Relaxed crystal structures

Cs2AgTaS4 (Fddd), relaxed in HSEsol:
{"group": "Fddd", "origin": 2, "cell": {"a": 5.921, "b": 14.136, "c": 24.491}, "sites": [["Cs", "16g", 0.125, 0.125, 0.4461], ["Ag", "8a", 0.125, 0.125, 0.125], ["Ta", "8b", 0.125, 0.125, 0.625], ["S", "32h", 0.0905, 0.2799, 0.9289]]}

Cs2CuTaS4 (Fddd), relaxed in HSEsol:
{"group": "Fddd", "origin": 2, "cell": {"a": 5.578, "b": 14.076, "c": 24.681}, "sites": [["Cs", "16g", 0.125, 0.125, 0.4478], ["Cu", "8a", 0.125, 0.125, 0.125], ["Ta", "8b", 0.125, 0.125, 0.625], ["S", "32h", 0.1161, 0.2826, 0.927]]}

K2AgTaS4 (Fddd), relaxed in HSEsol:
{"group": "Fddd", "origin": 2, "cell": {"a": 5.885, "b": 13.22, "c": 22.529}, "sites": [["K", "16g", 0.125, 0.125, 0.4443], ["Ag", "8a", 0.125, 0.125, 0.125], ["Ta", "8b", 0.125, 0.125, 0.625], ["S", "32h", 0.0893, 0.2723, 0.9334]]}

Cs2AuTaS4 (Fddd), relaxed in HSEsol:
{"group": "Fddd", "origin": 2, "cell": {"a": 5.797, "b": 14.203, "c": 24.621}, "sites": [["Cs", "16g", 0.125, 0.125, 0.4461], ["Au", "8a", 0.125, 0.125, 0.125], ["Ta", "8b", 0.125, 0.125, 0.625], ["S", "32h", 0.0942, 0.2798, 0.9289]]}

Rb2AgTaS4 (I-4), relaxed in HSEsol:
{"group": "I-4", "cell": {"a": 7.427, "c": 8.472}, "sites": [["Ta", "2a", 0, 0, 0], ["Ag", "2c", 0, 0.5, 0.25], ["Rb", "2b", 0, 0, 0.5], ["Rb", "2d", 0, 0.5, 0.75], ["S", "8g", 0.1417, 0.2112, 0.1479]]}

Fr2AgTaS4 (Fddd), relaxed in HSEsol:
{"group": "Fddd", "origin": 2, "cell": {"a": 5.933, "b": 14.354, "c": 24.967}, "sites": [["Fr", "16g", 0.125, 0.125, 0.4464], ["Ag", "8a", 0.125, 0.125, 0.125], ["Ta", "8b", 0.125, 0.125, 0.625], ["S", "32h", 0.0907, 0.2816, 0.9279]]}

Cs2AgTaS4 (C2), relaxed in HSEsol:
{"group": "C2", "cell": {"a": 7.645, "b": 12.153, "c": 5.906, "beta": 112.45}, "sites": [["Ta", "2a", 0, 0, 0], ["Ag", "2b", 0, 0.0075, 0.5], ["Cs", "2a", 0, 0.3612, 0], ["Cs", "2b", 0, 0.6509, 0.5], ["S", "4c", 0.1928, 0.1099, 0.8855], ["S", "4c", 0.8102, 0.894, 0.6837]]}

K2AgTaSe4 (Fddd), relaxed in HSEsol:
{"group": "Fddd", "origin": 2, "cell": {"a": 6.034, "b": 13.594, "c": 23.431}, "sites": [["K", "16g", 0.125, 0.125, 0.4435], ["Ag", "8a", 0.125, 0.125, 0.125], ["Ta", "8b", 0.125, 0.125, 0.625], ["Se", "32h", 0.0934, 0.2696, 0.9347]]}

Rb2AgTaS4 (Fddd), relaxed in r2SCANh:
{"group": "Fddd", "origin": 2, "cell": {"a": 5.971, "b": 13.7, "c": 23.683}, "sites": [["Rb", "16g", 0.125, 0.125, 0.4449], ["Ag", "8a", 0.125, 0.125, 0.125], ["Ta", "8b", 0.125, 0.125, 0.625], ["S", "32h", 0.0881, 0.2759, 0.931]]}
